Relaxed structures: F-43m ZnTe(111)A on P-3m1 CaMg2As2(0001)

4 cells of ZnTe(111)A on 4 of CaMg2As2(0001), with [1-10] along [11-20]; the film is strained by +0.8% and +0.8% in the plane and −0.3% along its normal. The learned potential PET-MAD placed the film on the substrate, for up to three pairs of terminations. DFT then relaxed up to 6 Å on each side of the interface, with the rest of the substrate held and the rest of the film rigid, and the same atoms of each slab alone.

The interface (24 As, 12 Ca, 24 Mg, 28 Te and 28 Zn atoms), relaxed in r2SCAN+rVV10:
116
Lattice="8.6709 0 0 -4.3354 7.5092 0 0 0 57.6" pbc="T T F"
Mg 2.165 1.256 7.192
Mg 6.5 1.256 7.192
Mg -0.003 5.011 7.192
Mg 4.333 5.011 7.192
As -0.002 2.506 7.811
As 4.334 2.506 7.811
As -2.17 6.261 7.811
As 2.166 6.261 7.811
Ca 0.004 0.004 9.645
Ca 4.339 0.004 9.645
Ca -2.164 3.759 9.645
Ca 2.171 3.759 9.645
As 2.168 1.251 11.393
As 6.503 1.251 11.393
As 0 5.006 11.393
As 4.336 5.006 11.393
Mg 0 2.503 12.211
Mg 4.335 2.503 12.211
Mg -2.168 6.258 12.211
Mg 2.168 6.258 12.211
Mg 2.168 1.252 14.113
Mg 6.503 1.252 14.113
Mg 0 5.006 14.113
Mg 4.335 5.006 14.113
As 0 2.503 14.932
As 4.335 2.503 14.932
As -2.168 6.258 14.932
As 2.168 6.258 14.932
Ca 0 0 16.712
Ca 4.335 0 16.712
Ca -2.168 3.755 16.712
Ca 2.168 3.755 16.712
As 2.168 1.252 18.492
As 6.503 1.252 18.492
As 0 5.006 18.492
As 4.335 5.006 18.492
Mg 0 2.503 19.31
Mg 4.335 2.503 19.31
Mg -2.168 6.258 19.31
Mg 2.168 6.258 19.31
Mg 2.168 1.252 21.212
Mg 6.503 1.252 21.212
Mg 0 5.006 21.212
Mg 4.335 5.006 21.212
As -0.012 2.508 22.023
As 4.347 2.509 22.022
As -2.169 6.243 22.022
As 2.168 6.257 22.039
Ca 0.008 0.003 23.758
Ca 4.331 0.002 23.756
Ca 2.171 3.747 23.758
Ca -2.166 3.754 23.834
As 2.17 1.249 25.277
As 6.507 1.275 25.633
As -0.016 4.992 25.633
As 4.358 4.989 25.634
Mg 0.136 2.426 26.324
Mg 4.204 2.421 26.331
Mg 2.172 6.258 26.284
Mg -2.165 6.408 26.322
Zn 6.524 1.368 28.231
Zn -0.083 4.958 28.233
Zn 4.452 4.959 28.233
Te 0.114 2.454 29.105
Te 4.271 2.461 29.11
Te 2.185 6.264 29.122
Te -2.151 6.378 29.105
Zn 0.013 2.506 31.734
Zn 4.36 2.51 31.737
Zn -2.152 6.253 31.732
Zn 2.185 6.26 31.787
Te 0.021 0.005 32.582
Te 4.344 0.005 32.58
Te -2.147 3.759 32.577
Te 2.185 3.75 32.581
Zn 0.021 0.003 35.213
Zn 4.356 0.003 35.213
Zn -2.147 3.757 35.213
Zn 2.189 3.757 35.213
Te 2.187 1.253 36.078
Te 6.523 1.253 36.078
Te 0.02 5.008 36.078
Te 4.355 5.008 36.078
Zn 2.189 1.254 38.716
Zn 6.524 1.254 38.716
Zn 0.021 5.009 38.716
Zn 4.356 5.009 38.716
Te 0.02 2.505 39.58
Te 4.355 2.505 39.58
Te -2.148 6.259 39.58
Te 2.187 6.259 39.58
Zn 0.021 2.506 42.219
Zn 4.356 2.506 42.219
Zn -2.147 6.26 42.219
Zn 2.189 6.26 42.219
Te 0.02 0.002 43.083
Te 4.355 0.002 43.083
Te -2.148 3.756 43.083
Te 2.187 3.756 43.083
Zn 0.021 0.003 45.721
Zn 4.356 0.003 45.721
Zn -2.147 3.757 45.721
Zn 2.189 3.757 45.721
Te 6.523 1.255 46.488
Te 2.186 1.245 46.602
Te 0.011 5.013 46.6
Te 4.362 5.014 46.6
Zn 6.52 1.277 49.054
Zn 2.18 1.073 49.256
Zn -0.154 5.117 49.251
Zn 4.51 5.116 49.253
Zn 2.173 3.773 49.811
Te 2.179 6.331 50.247
Te -0.035 2.488 50.263
Te 4.387 2.491 50.251
Te -2.158 6.267 50.408

The strained slab of F-43m ZnTe(111)A alone (28 Te and 28 Zn atoms), relaxed in r2SCAN+rVV10:
56
Lattice="8.6709 0 0 -4.3354 7.5092 0 0 0 34.56" pbc="T T F"
Zn 6.529 1.444 6.582
Te 0.225 2.391 6.601
Te 4.174 2.41 6.601
Zn -0.138 4.913 6.582
Zn 4.495 4.93 6.582
Te 2.181 6.268 6.646
Te -2.154 6.468 6.602
Zn 0.032 2.502 9.249
Zn 4.348 2.505 9.25
Zn -2.148 6.272 9.25
Zn 2.187 6.264 9.328
Te -2.143 3.757 10.138
Te 0.027 0.005 10.163
Te 4.352 0.007 10.163
Te 2.191 3.754 10.163
Zn 0.021 0.003 12.791
Zn 4.356 0.003 12.791
Zn -2.147 3.757 12.791
Zn 2.189 3.757 12.791
Te 2.187 1.253 13.655
Te 6.523 1.253 13.655
Te 0.02 5.008 13.655
Te 4.355 5.008 13.655
Zn 2.189 1.254 16.294
Zn 6.524 1.254 16.294
Zn 0.021 5.009 16.294
Zn 4.356 5.009 16.294
Te 0.02 2.505 17.158
Te 4.355 2.505 17.158
Te -2.148 6.259 17.158
Te 2.187 6.259 17.158
Zn 0.021 2.506 19.796
Zn 4.356 2.506 19.796
Zn -2.147 6.26 19.796
Zn 2.189 6.26 19.796
Te 0.02 0.002 20.66
Te 4.355 0.002 20.66
Te -2.148 3.756 20.66
Te 2.187 3.756 20.66
Zn 0.021 0.003 23.299
Zn 4.356 0.003 23.299
Zn -2.147 3.757 23.299
Zn 2.189 3.757 23.299
Te 6.523 1.255 24.066
Te 2.186 1.245 24.18
Te 0.011 5.013 24.177
Te 4.362 5.014 24.178
Zn 6.52 1.277 26.631
Zn 2.18 1.073 26.834
Zn -0.154 5.117 26.829
Zn 4.51 5.116 26.83
Zn 2.173 3.773 27.389
Te -0.035 2.488 27.841
Te 4.387 2.491 27.829
Te 2.179 6.331 27.824
Te -2.158 6.267 27.986

The interface (24 As, 12 Ca, 24 Mg, 28 Te and 28 Zn atoms), relaxed in r2SCAN+rVV10:
116
Lattice="8.6709 0 0 -4.3354 7.5092 0 0 0 60.48" pbc="T T F"
Mg 2.165 1.256 7.201
Mg 6.5 1.256 7.201
Mg -0.003 5.011 7.201
Mg 4.333 5.011 7.201
As -0.002 2.506 7.82
As 4.334 2.506 7.82
As -2.17 6.261 7.82
As 2.166 6.261 7.82
Ca 0.004 0.004 9.655
Ca 4.339 0.004 9.655
Ca -2.164 3.759 9.655
Ca 2.171 3.759 9.655
As 2.168 1.251 11.402
As 6.503 1.251 11.402
As 0 5.006 11.402
As 4.336 5.006 11.402
Mg 0 2.503 12.221
Mg 4.335 2.503 12.221
Mg -2.168 6.258 12.221
Mg 2.168 6.258 12.221
Mg 2.168 1.252 14.123
Mg 6.503 1.252 14.123
Mg 0 5.006 14.123
Mg 4.335 5.006 14.123
As 0 2.503 14.941
As 4.335 2.503 14.941
As -2.168 6.258 14.941
As 2.168 6.258 14.941
Ca 0 0 16.721
Ca 4.335 0 16.721
Ca -2.168 3.755 16.721
Ca 2.168 3.755 16.721
As 2.168 1.252 18.501
As 6.503 1.252 18.501
As 0 5.006 18.501
As 4.335 5.006 18.501
Mg 0 2.503 19.32
Mg 4.335 2.503 19.32
Mg -2.168 6.258 19.32
Mg 2.168 6.258 19.32
Mg 2.168 1.252 21.222
Mg 6.503 1.252 21.222
Mg 0 5.006 21.222
Mg 4.335 5.006 21.222
As -0.004 2.509 22.044
As 4.336 2.508 22.045
As -2.168 6.259 22.045
As 2.165 6.262 22.046
Ca 0.001 0.008 23.82
Ca -2.16 3.782 23.847
Ca 2.152 3.781 23.818
Ca -0.009 7.507 23.832
As 2.171 1.297 25.56
As 6.485 1.272 25.655
As 4.331 5.04 25.662
As -0.016 5.016 25.757
Mg -0.002 2.484 26.342
Mg 4.32 2.534 26.258
Mg 2.164 6.283 26.318
Mg -2.173 6.316 26.43
Te -3.529 7.468 28.765
Zn 2.008 1.367 30.632
Zn 4.501 5.757 30.646
Zn 6.302 1.854 31.56
Te 4.069 3.114 31.579
Zn -0.006 5.487 31.748
Te 0.001 2.911 31.855
Te 2.212 6.78 31.878
Te -2.173 6.708 32.185
Zn 4.248 3.043 34.382
Zn -0.047 3.026 34.536
Zn 2.114 6.775 34.548
Zn -2.213 6.777 34.739
Te -0.054 0.521 35.418
Te 4.282 0.521 35.418
Te -2.221 4.276 35.418
Te 2.114 4.276 35.418
Zn -0.053 0.522 38.056
Zn 4.283 0.522 38.056
Zn -2.22 4.277 38.056
Zn 2.115 4.277 38.056
Te 2.114 1.773 38.921
Te 6.449 1.773 38.921
Te -0.054 5.527 38.921
Te 4.282 5.527 38.921
Zn 2.115 1.774 41.559
Zn 6.451 1.774 41.559
Zn -0.052 5.528 41.559
Zn 4.283 5.528 41.559
Te -0.054 3.024 42.423
Te 4.282 3.024 42.423
Te -2.221 6.779 42.423
Te 2.114 6.779 42.423
Zn -0.052 3.025 45.062
Zn 4.283 3.025 45.062
Zn -2.22 6.78 45.062
Zn 2.115 6.78 45.062
Te -0.054 0.521 45.926
Te 4.282 0.521 45.926
Te -2.221 4.276 45.926
Te 2.114 4.276 45.926
Zn -0.043 0.54 48.564
Zn 4.256 0.542 48.563
Zn -2.227 4.287 48.555
Zn 2.108 4.267 48.564
Te 2.106 1.784 49.401
Te 6.44 1.766 49.429
Te -0.049 5.546 49.432
Te 4.261 5.544 49.433
Zn 2.103 1.793 52.029
Zn 6.437 2.372 51.982
Zn -0.571 5.254 51.988
Zn 4.778 5.25 51.99
Te -0.02 3.014 53.126
Te 4.227 3.014 53.121
Te -2.233 6.85 53.121

The strained slab of F-43m ZnTe(111)A alone (28 Te and 28 Zn atoms), relaxed in r2SCAN+rVV10:
56
Lattice="8.6709 0 0 -4.3354 7.5092 0 0 0 38.4" pbc="T T F"
Te 0.81 0.194 7.008
Zn 1.999 1.497 8.887
Zn 4.587 6.024 8.88
Zn 6.319 1.999 9.792
Te 4.099 3.281 9.804
Zn 0.055 5.609 10.014
Te 0.023 3.045 10.114
Te 2.258 6.926 10.111
Te -2.096 6.855 10.438
Zn 4.268 3.177 12.592
Zn -0.022 3.159 12.777
Zn 2.14 6.902 12.776
Zn -2.191 6.906 12.988
Te -0.029 0.652 13.651
Te 4.307 0.652 13.651
Te -2.197 4.407 13.651
Te 2.139 4.407 13.651
Zn -0.028 0.653 16.289
Zn 4.308 0.653 16.289
Zn -2.196 4.408 16.289
Zn 2.14 4.408 16.289
Te 2.139 1.903 17.153
Te 6.474 1.903 17.153
Te -0.029 5.658 17.153
Te 4.307 5.658 17.153
Zn 2.14 1.904 19.791
Zn 6.475 1.904 19.791
Zn -0.028 5.659 19.791
Zn 4.308 5.659 19.791
Te -0.029 3.155 20.656
Te 4.306 3.155 20.656
Te -2.197 6.91 20.656
Te 2.139 6.91 20.656
Zn -0.028 3.156 23.294
Zn 4.308 3.156 23.294
Zn -2.196 6.911 23.294
Zn 2.14 6.911 23.294
Te -0.029 0.652 24.158
Te 4.307 0.652 24.158
Te -2.197 4.407 24.158
Te 2.139 4.407 24.158
Zn -0.018 0.671 26.796
Zn 4.281 0.673 26.796
Zn -2.203 4.417 26.788
Zn 2.133 4.397 26.797
Te 2.131 1.914 27.633
Te 6.465 1.897 27.661
Te -0.024 5.677 27.664
Te 4.286 5.674 27.665
Zn 6.462 2.502 30.215
Zn -0.546 5.384 30.221
Zn 4.803 5.381 30.223
Zn 2.128 1.924 30.261
Te 0.005 3.144 31.359
Te 4.251 3.145 31.353
Te -2.208 6.981 31.353
